Relaxed structures from a DFT study of the ligand transfer F* + TiCl4 → Cl* + TiFCl3, which hands Cl to the added Hf atom (originally bonded to 6 F) on HfF4(100) with one added HfF4 unit

They can include metastable forms and reference structures, such as a clean host or a free molecule. Learned potentials proposed many of the starting structures, and made any amorphous part.

A slab (Cl4F132Hf33Ti), relaxed in r2SCAN+rVV10 with the first 54 atoms held:
170
Lattice="12.5099 0 0 -3.1301 12.1119 0 0 0 32.5" pbc="T T F"
F 6.862 3.337 6
F -0.847 4.198 6.009
F -0.958 9.393 6
F 3.844 10.254 6.009
F 12.185 1.041 6.611
F 3.534 3.062 6.595
F 4.365 7.097 6.611
F 8.224 9.118 6.595
F 9.27 5.714 6.898
F 1.45 11.769 6.898
F 7.005 0.626 7.086
F -0.815 6.682 7.086
F 9.272 3.13 7.294
F 1.452 9.186 7.294
Hf 7.364 2.529 7.61
Hf 10.753 4.718 7.566
Hf -0.456 8.585 7.61
Hf 2.933 10.774 7.566
F 1.586 2.205 8.095
F 6.276 8.261 8.095
F 4.196 5.037 8.199
F 8.885 11.093 8.199
F 5.468 2.561 8.308
F 10.158 8.617 8.308
F 11.482 2.902 8.389
F 3.661 8.958 8.389
Hf -0.117 1.059 8.47
Hf 3.429 3.119 8.461
Hf 4.573 7.115 8.47
Hf 8.118 9.175 8.461
F 7.421 4.031 8.985
F -0.319 5.206 9.028
F -0.399 10.087 8.985
F 4.371 11.262 9.028
F 1.973 4.347 9.243
F 6.662 10.404 9.243
F 10.512 0.708 9.254
F 3.602 1.217 9.28
F 8.157 1.512 9.276
F 6.129 6.044 9.302
F 2.691 6.764 9.254
F 8.292 7.274 9.28
F 0.337 7.568 9.277
F -1.691 12.1 9.302
F 9.638 5.04 9.384
F 1.818 11.096 9.384
F 0.243 1.979 10.409
F 4.248 3.604 10.396
Hf 7.881 5.522 10.368
Hf 1.084 5.927 10.354
F 4.932 8.034 10.41
F 8.938 9.661 10.396
Hf 0.06 11.578 10.368
Hf 5.774 11.983 10.354
F 7.167 0.316 11.418
F 6.29 4.592 11.424
F 2.77 5.391 11.429
F -0.663 6.4 11.402
F 0.862 9.916 11.371
F 5.287 10.253 11.449
F -1.519 10.648 11.424
F 7.449 11.44 11.413
F 4.654 0.384 11.52
F 2.284 0.927 11.508
F 9.455 1.51 11.524
F 8.676 3.916 11.467
F 0.602 4.206 11.468
F 9.353 6.439 11.51
F 6.976 6.973 11.52
F 1.626 7.56 11.522
F -0.02 0.39 12.286
Hf 0.913 2.272 12.335
Hf 4.388 4.419 12.32
F 4.694 6.431 12.335
Hf 5.606 8.323 12.336
Hf 9.068 10.484 12.299
F 2.793 3.071 12.369
F 7.474 9.13 12.358
F 5.189 2.569 12.749
F 3.613 8.596 12.743
F 11.434 2.576 12.76
F 9.853 8.631 12.753
F 2.593 10.792 12.948
Hf 5.983 0.699 13.123
F 7.562 2.045 13.099
Hf 9.425 2.867 13.133
F 10.332 4.761 13.128
Hf 10.649 6.775 13.13
F -0.272 8.165 13.149
Hf 1.611 8.952 13.067
F -0.127 5.776 13.802
F 0.316 10.403 13.766
F 5.592 9.682 13.925
F -2.176 10.849 13.916
F 4.106 0.554 14.029
F 9.702 0.961 14.046
F 1.574 1.15 13.979
F 0.962 3.577 13.99
F 8.042 4.18 13.994
F 5.661 4.769 13.958
F 3.151 4.893 14
F 8.668 6.574 13.97
F 1.91 7.136 14.049
F 6.273 7.277 14.044
F 7.855 10.964 13.951
F 4.447 11.815 14.041
F 2.381 9.437 15.041
Hf -0.653 11.693 15.032
F 6.166 1.432 15.088
F 10.1 3.169 15.052
Hf 1.402 5.331 15.055
Hf 7.155 5.69 15.101
F -1.757 7.334 15.067
Hf 6.159 11.291 15.113
F -0.93 9.718 15.726
F -0.263 4.421 16.049
F 7.022 9.679 16.016
F 2.828 1.366 16.089
F 6.696 3.862 16.213
F 8.845 5.149 16.186
F 5.403 6.065 16.202
F 2.886 6.286 16.225
F 0.448 6.757 16.158
F 4.498 10.331 16.204
F 1.021 11.299 16.244
F 8.406 0.641 16.302
F 2.104 3.851 16.366
F 7.583 7.223 16.413
F -2.167 11.898 16.408
F 7.653 12.065 16.388
Hf 6.975 1.955 16.989
Hf 10.441 4.105 16.967
Hf 2.58 10.153 16.966
F 11.383 2.236 17.105
Hf -0.928 8.069 17.078
F 1.07 8.841 17.072
F 4.934 2.198 17.158
F 9.601 8.472 17.23
F 8.773 2.869 17.257
F 10.791 6.097 17.302
F 3.139 12.07 17.402
F 4.164 4.418 17.608
Hf 3.046 2.627 17.717
F 3.468 8.449 17.744
Hf 4.182 6.457 17.822
Hf 12.121 0.478 17.923
Hf 7.578 8.796 17.884
F 1.112 1.972 18.009
F 5.825 7.598 18.112
F -0.923 9.96 18.129
F 8.69 10.573 18.148
F 6.255 10.044 18.505
F 3.372 0.826 18.588
F 2.402 6.061 18.731
F 10.445 4.01 18.838
F -0.397 7.582 18.821
F 1.644 10.538 18.825
F 6.859 2.109 18.857
F 10.978 0.821 19.358
F -2.043 11.965 19.352
F 2.776 3.487 19.474
F 8.147 7.957 19.47
Hf -0.194 11.112 19.699
Cl 4.828 5.79 20.1
Cl 0.255 4.678 20.459
Ti 2.326 5.299 20.667
F -0.702 9.748 20.873
F 3.687 0.053 21.077
Cl 2.077 7.317 21.459
Cl 2.999 4.199 22.421

A slab (Cl4F132Hf33Ti), relaxed in r2SCAN+rVV10 with the first 54 atoms held:
170
Lattice="12.5099 0 0 -3.1301 12.1119 0 0 0 32.5" pbc="T T F"
F 6.862 3.337 6
F -0.847 4.198 6.009
F -0.958 9.393 6
F 3.844 10.254 6.009
F 12.185 1.041 6.611
F 3.534 3.062 6.595
F 4.365 7.097 6.611
F 8.224 9.118 6.595
F 9.27 5.714 6.898
F 1.45 11.769 6.898
F 7.005 0.626 7.086
F -0.815 6.682 7.086
F 9.272 3.13 7.294
F 1.452 9.186 7.294
Hf 7.364 2.529 7.61
Hf 10.753 4.718 7.566
Hf -0.456 8.585 7.61
Hf 2.933 10.774 7.566
F 1.586 2.205 8.095
F 6.276 8.261 8.095
F 4.196 5.037 8.199
F 8.885 11.093 8.199
F 5.468 2.561 8.308
F 10.158 8.617 8.308
F 11.482 2.902 8.389
F 3.661 8.958 8.389
Hf -0.117 1.059 8.47
Hf 3.429 3.119 8.461
Hf 4.573 7.115 8.47
Hf 8.118 9.175 8.461
F 7.421 4.031 8.985
F -0.319 5.206 9.028
F -0.399 10.087 8.985
F 4.371 11.262 9.028
F 1.973 4.347 9.243
F 6.662 10.404 9.243
F 10.512 0.708 9.254
F 3.602 1.217 9.28
F 8.157 1.512 9.276
F 6.129 6.044 9.302
F 2.691 6.764 9.254
F 8.292 7.274 9.28
F 0.337 7.568 9.277
F -1.691 12.1 9.302
F 9.638 5.04 9.384
F 1.818 11.096 9.384
F 0.243 1.979 10.409
F 4.248 3.604 10.396
Hf 7.881 5.522 10.368
Hf 1.084 5.927 10.354
F 4.932 8.034 10.41
F 8.938 9.661 10.396
Hf 0.06 11.578 10.368
Hf 5.774 11.983 10.354
F 7.177 0.33 11.428
F 6.286 4.598 11.421
F 2.779 5.398 11.422
F -0.677 6.371 11.399
F 0.829 9.943 11.423
F 5.285 10.255 11.447
F -1.533 10.651 11.404
F 7.446 11.444 11.427
F 4.673 0.41 11.478
F 2.286 0.923 11.515
F 9.446 1.524 11.515
F 8.673 3.919 11.474
F 0.613 4.206 11.469
F 9.349 6.432 11.533
F 6.977 6.975 11.52
F 1.621 7.559 11.518
F -0.022 0.389 12.298
Hf 0.912 2.266 12.33
Hf 4.385 4.423 12.317
Hf 5.608 8.33 12.333
Hf 9.074 10.481 12.304
F 2.791 3.075 12.372
F 4.699 6.439 12.351
F 7.473 9.134 12.351
F 5.192 2.578 12.735
F 11.431 2.587 12.749
F 3.613 8.606 12.701
F 9.851 8.622 12.75
F 2.551 10.804 12.935
Hf 5.963 0.702 13.116
Hf 9.425 2.862 13.14
Hf 10.661 6.772 13.129
F -0.272 8.14 13.09
Hf 1.62 8.936 13.089
F 7.563 2.048 13.151
F 10.325 4.76 13.152
F -0.144 5.763 13.829
F 4.029 0.52 13.926
F 5.597 9.683 13.929
F -2.112 10.83 13.882
F 9.74 0.928 13.987
F 1.557 1.176 13.988
F 0.952 3.565 13.982
F 8.041 4.215 13.978
F 5.661 4.772 13.953
F 3.149 4.908 13.997
F 8.717 6.606 14.039
F 6.303 7.28 14.044
F 0.333 10.267 13.965
F 7.896 10.927 13.987
F 4.425 11.819 14.025
F 1.901 7.12 14.075
F 2.548 9.424 14.968
F 6.051 1.447 15.077
F 10.064 3.136 15.073
Hf 1.402 5.256 15.078
Hf 7.149 5.688 15.094
F -1.692 7.471 15.078
Hf 6.162 11.311 15.105
Hf -0.671 11.743 15.059
F -0.27 4.359 16.042
F -1.043 9.862 15.981
F 0.426 6.708 16.115
F 7.006 9.679 16.068
F 1.091 11.332 16.129
F 8.372 0.782 16.171
F 2.839 1.319 16.153
F 6.681 3.921 16.2
F 8.875 5.178 16.181
F 5.336 6.072 16.17
F 4.573 10.474 16.215
F 2.264 3.818 16.334
F 2.804 6.267 16.316
F -2.324 11.987 16.272
F 7.555 12.081 16.435
F 7.499 7.191 16.486
F 1.074 8.865 16.862
Hf 2.614 10.214 16.872
Hf 6.919 2.001 16.972
Hf 10.433 4.091 17.014
Hf -0.893 8.047 17.021
F 11.325 2.233 17.204
F 4.878 2.389 17.202
F 6.258 0.038 17.336
F 8.725 2.927 17.283
F 10.818 6.124 17.335
F 9.627 8.409 17.262
F 3.644 8.505 17.436
Hf 4.128 6.525 17.794
Hf 12.097 0.419 17.935
Hf 2.99 2.566 17.924
Hf 7.568 8.71 17.922
F 1.076 1.891 18.019
F 4.03 4.575 18.121
F 8.552 10.507 18.135
F 5.862 7.191 18.447
F 3.335 0.55 18.469
F -0.85 9.537 18.475
F 6.084 9.734 18.547
F 0.126 7.286 18.614
F 1.756 10.464 18.654
F 6.851 2.104 18.842
F 10.36 4.093 18.885
Cl 0.992 4.59 18.94
F -2.015 11.792 19.09
F 2.862 6.826 19.248
F 11.015 0.75 19.425
F 8.233 7.946 19.506
F 3.258 2.719 19.773
Hf -0.116 11.009 19.798
Ti 0.872 6.509 20.321
Cl 1.103 8.778 20.907
F 1.098 11.938 20.889
Cl -1.1 6.16 21.126
F -1.272 10.614 21.222
Cl 2.128 5.746 21.929

A slab (Cl4F132Hf33Ti), relaxed in r2SCAN+rVV10 with the first 54 atoms held:
170
Lattice="12.5099 0 0 -3.1301 12.1119 0 0 0 32.5" pbc="T T F"
F 6.862 3.337 6
F -0.847 4.198 6.009
F -0.958 9.393 6
F 3.844 10.254 6.009
F 12.185 1.041 6.611
F 3.534 3.062 6.595
F 4.365 7.097 6.611
F 8.224 9.118 6.595
F 9.27 5.714 6.898
F 1.45 11.769 6.898
F 7.005 0.626 7.086
F -0.815 6.682 7.086
F 9.272 3.13 7.294
F 1.452 9.186 7.294
Hf 7.364 2.529 7.61
Hf 10.753 4.718 7.566
Hf -0.456 8.585 7.61
Hf 2.933 10.774 7.566
F 1.586 2.205 8.095
F 6.276 8.261 8.095
F 4.196 5.037 8.199
F 8.885 11.093 8.199
F 5.468 2.561 8.308
F 10.158 8.617 8.308
F 11.482 2.902 8.389
F 3.661 8.958 8.389
Hf -0.117 1.059 8.47
Hf 3.429 3.119 8.461
Hf 4.573 7.115 8.47
Hf 8.118 9.175 8.461
F 7.421 4.031 8.985
F -0.319 5.206 9.028
F -0.399 10.087 8.985
F 4.371 11.262 9.028
F 1.973 4.347 9.243
F 6.662 10.404 9.243
F 10.512 0.708 9.254
F 3.602 1.217 9.28
F 8.157 1.512 9.276
F 6.129 6.044 9.302
F 2.691 6.764 9.254
F 8.292 7.274 9.28
F 0.337 7.568 9.277
F -1.691 12.1 9.302
F 9.638 5.04 9.384
F 1.818 11.096 9.384
F 0.243 1.979 10.409
F 4.248 3.604 10.396
Hf 7.881 5.522 10.368
Hf 1.084 5.927 10.354
F 4.932 8.034 10.41
F 8.938 9.661 10.396
Hf 0.06 11.578 10.368
Hf 5.774 11.983 10.354
F 7.177 0.329 11.427
F 6.287 4.598 11.421
F 2.778 5.397 11.423
F -0.676 6.373 11.4
F 0.83 9.94 11.419
F 5.285 10.255 11.447
F -1.532 10.651 11.406
F 7.445 11.444 11.427
F 4.672 0.408 11.479
F 2.286 0.923 11.514
F 9.447 1.524 11.515
F 8.673 3.92 11.474
F 0.612 4.206 11.47
F 9.349 6.433 11.532
F 6.977 6.974 11.52
F 1.621 7.558 11.519
F -0.023 0.389 12.297
Hf 0.912 2.266 12.33
Hf 4.385 4.423 12.317
F 4.699 6.438 12.35
Hf 5.608 8.33 12.333
Hf 9.073 10.481 12.303
F 2.791 3.075 12.373
F 7.473 9.133 12.351
F 5.194 2.578 12.733
F 11.432 2.587 12.75
F 3.614 8.605 12.704
F 9.851 8.622 12.75
F 2.554 10.804 12.933
Hf 5.964 0.702 13.116
F 7.564 2.048 13.148
Hf 9.425 2.862 13.141
Hf 10.66 6.772 13.129
F -0.272 8.14 13.096
Hf 1.62 8.937 13.088
F 10.325 4.761 13.153
F -0.142 5.762 13.828
F 4.034 0.524 13.93
F 5.597 9.685 13.928
F -2.115 10.831 13.884
F 9.74 0.928 13.987
F 1.557 1.175 13.987
F 0.953 3.564 13.984
F 8.04 4.213 13.98
F 5.66 4.772 13.954
F 3.149 4.906 13.999
F 8.711 6.606 14.035
F 6.299 7.28 14.046
F 0.332 10.277 13.952
F 7.895 10.926 13.985
F 4.425 11.82 14.027
F 1.902 7.12 14.074
F 2.54 9.425 14.969
F 6.057 1.453 15.075
F 10.065 3.138 15.073
Hf 1.401 5.257 15.077
Hf 7.148 5.688 15.095
F -1.698 7.461 15.078
Hf 6.163 11.311 15.105
Hf -0.67 11.741 15.056
F -0.27 4.362 16.045
F -1.037 9.848 15.964
F 2.841 1.323 16.146
F 0.425 6.711 16.116
F 7.006 9.68 16.069
F 1.086 11.327 16.13
F 8.378 0.78 16.176
F 6.682 3.923 16.202
F 8.875 5.181 16.181
F 5.336 6.07 16.172
F 4.572 10.472 16.212
F 2.259 3.821 16.341
F 2.803 6.267 16.316
F -2.312 11.976 16.284
F 7.565 12.081 16.427
F 7.496 7.192 16.488
F 1.077 8.862 16.873
Hf 2.614 10.213 16.874
Hf 6.923 2.001 16.971
Hf 10.433 4.094 17.016
Hf -0.895 8.048 17.02
F 11.323 2.236 17.206
F 4.883 2.388 17.202
F 6.257 0.039 17.328
F 8.726 2.929 17.284
F 10.816 6.126 17.336
F 9.626 8.411 17.26
F 3.646 8.505 17.435
Hf 4.126 6.523 17.796
Hf 12.097 0.421 17.936
Hf 2.992 2.56 17.917
Hf 7.567 8.712 17.923
F 1.074 1.896 18.012
F 4.024 4.572 18.123
F 8.552 10.508 18.136
F 3.333 0.545 18.459
F 5.857 7.188 18.455
F -0.853 9.55 18.462
F 6.082 9.734 18.547
F 0.112 7.294 18.622
F 1.759 10.473 18.656
F 6.855 2.098 18.841
F 10.357 4.098 18.887
Cl 0.977 4.596 18.961
F -2.02 11.802 19.1
F 2.852 6.827 19.243
F 11 0.747 19.416
F 8.234 7.948 19.507
F 3.24 2.712 19.769
Hf -0.119 11.01 19.801
Ti 0.865 6.516 20.327
Cl 1.102 8.795 20.899
F 1.087 11.951 20.89
Cl -1.103 6.18 21.145
F -1.278 10.609 21.22
Cl 2.133 5.783 21.939

A slab (ClF131Hf33), relaxed in r2SCAN+rVV10 with the first 54 atoms held:
165
Lattice="12.5099 0 0 -3.1301 12.1119 0 0 0 32.5" pbc="T T F"
F 6.862 3.337 6
F -0.847 4.198 6.009
F -0.958 9.393 6
F 3.844 10.254 6.009
F 12.185 1.041 6.611
F 3.534 3.062 6.595
F 4.365 7.097 6.611
F 8.224 9.118 6.595
F 9.27 5.714 6.898
F 1.45 11.769 6.898
F 7.005 0.626 7.086
F -0.815 6.682 7.086
F 9.272 3.13 7.294
F 1.452 9.186 7.294
Hf 7.364 2.529 7.61
Hf 10.753 4.718 7.566
Hf -0.456 8.585 7.61
Hf 2.933 10.774 7.566
F 1.586 2.205 8.095
F 6.276 8.261 8.095
F 4.196 5.037 8.199
F 8.885 11.093 8.199
F 5.468 2.561 8.308
F 10.158 8.617 8.308
F 11.482 2.902 8.389
F 3.661 8.958 8.389
Hf -0.117 1.059 8.47
Hf 3.429 3.119 8.461
Hf 4.573 7.115 8.47
Hf 8.118 9.175 8.461
F 7.421 4.031 8.985
F -0.319 5.206 9.028
F -0.399 10.087 8.985
F 4.371 11.262 9.028
F 1.973 4.347 9.243
F 6.662 10.404 9.243
F 10.512 0.708 9.254
F 3.602 1.217 9.28
F 8.157 1.512 9.276
F 6.129 6.044 9.302
F 2.691 6.764 9.254
F 8.292 7.274 9.28
F 0.337 7.568 9.277
F -1.691 12.1 9.302
F 9.638 5.04 9.384
F 1.818 11.096 9.384
F 0.243 1.979 10.409
F 4.248 3.604 10.396
Hf 7.881 5.522 10.368
Hf 1.084 5.927 10.354
F 4.932 8.034 10.41
F 8.938 9.661 10.396
Hf 0.06 11.578 10.368
Hf 5.774 11.983 10.354
F 7.174 0.336 11.421
F 6.291 4.59 11.42
F 2.769 5.385 11.432
F -0.667 6.395 11.398
F 0.863 9.912 11.372
F 5.278 10.254 11.449
F -1.517 10.651 11.421
F 7.439 11.436 11.423
F 4.661 0.384 11.506
F 2.287 0.935 11.506
F 9.456 1.517 11.521
F 8.685 3.912 11.459
F 0.605 4.204 11.472
F 9.35 6.429 11.521
F 6.974 6.969 11.521
F 1.627 7.548 11.536
F -0.026 0.387 12.27
Hf 0.913 2.27 12.334
Hf 4.389 4.418 12.319
F 4.694 6.429 12.331
Hf 5.606 8.325 12.334
F 7.472 9.125 12.347
Hf 9.068 10.482 12.298
F 2.798 3.074 12.393
F 5.204 2.569 12.731
F 3.614 8.59 12.743
F 9.859 8.628 12.737
F 11.439 2.581 12.776
F 2.597 10.794 12.933
Hf 5.979 0.699 13.125
F 7.566 2.05 13.145
Hf 9.424 2.867 13.131
Hf 10.654 6.776 13.129
F -0.266 8.161 13.142
Hf 1.615 8.955 13.073
F 10.34 4.76 13.151
F -0.112 5.773 13.794
F 0.324 10.398 13.774
F 8.038 4.226 13.937
F 5.654 4.76 13.949
F 5.596 9.676 13.93
F -2.167 10.842 13.906
F 4.083 0.562 13.981
F 9.734 0.942 14.016
F 1.54 1.145 13.97
F 0.976 3.572 14.002
F 3.153 4.919 14.024
F 8.681 6.606 13.993
F 6.27 7.273 14.042
F 7.867 10.927 13.963
F 4.461 11.822 14.013
F 1.913 7.147 14.095
F 2.419 9.457 15.022
Hf -0.657 11.71 15.027
F 6.134 1.39 15.107
F 10.022 3.15 15.071
Hf 1.397 5.315 15.061
Hf 7.154 5.685 15.086
F -1.735 7.355 15.058
Hf 6.16 11.299 15.103
F -0.911 9.731 15.737
F 2.824 1.381 16.035
F -0.284 4.388 16.027
F 6.981 9.684 16.068
F 6.726 3.839 16.16
F 8.826 5.15 16.19
F 5.402 6.009 16.187
F 0.424 6.724 16.161
F 4.501 10.435 16.184
F 1.046 11.313 16.191
F 8.427 0.722 16.268
F 2.141 3.898 16.422
F 2.812 6.302 16.356
F 7.536 7.227 16.434
F -2.179 11.87 16.401
F 7.647 12.045 16.37
Hf 2.58 10.192 16.943
Hf 6.97 1.973 17
Hf 10.441 4.098 16.983
F 1.11 8.825 17.037
F 11.325 2.197 17.065
Hf -0.923 8.067 17.062
F 4.934 2.324 17.159
F 9.603 8.487 17.204
F 10.752 6.105 17.275
F 6.256 -0.001 17.414
F 8.76 2.927 17.387
F 3.609 8.515 17.585
Hf 3.026 2.585 17.77
Hf 4.177 6.524 17.823
Hf 12.102 0.465 17.903
F 1.064 1.952 17.923
F 4.072 4.512 17.949
Hf 7.585 8.737 17.911
F -0.899 9.917 18.146
F 8.598 10.557 18.167
F 3.353 0.643 18.355
F 5.936 7.27 18.372
F 6.134 9.815 18.538
F 10.732 4.019 18.833
F -0.341 7.52 18.771
F 1.658 10.504 18.802
F 6.831 2.106 18.868
F 10.962 0.807 19.343
F -2.046 11.96 19.312
F 3.295 6.547 19.472
F 8.271 7.988 19.493
F 2.82 2.963 19.596
Hf -0.19 11.128 19.679
F 3.802 0.16 20.9
Cl -0.831 9.569 21.259
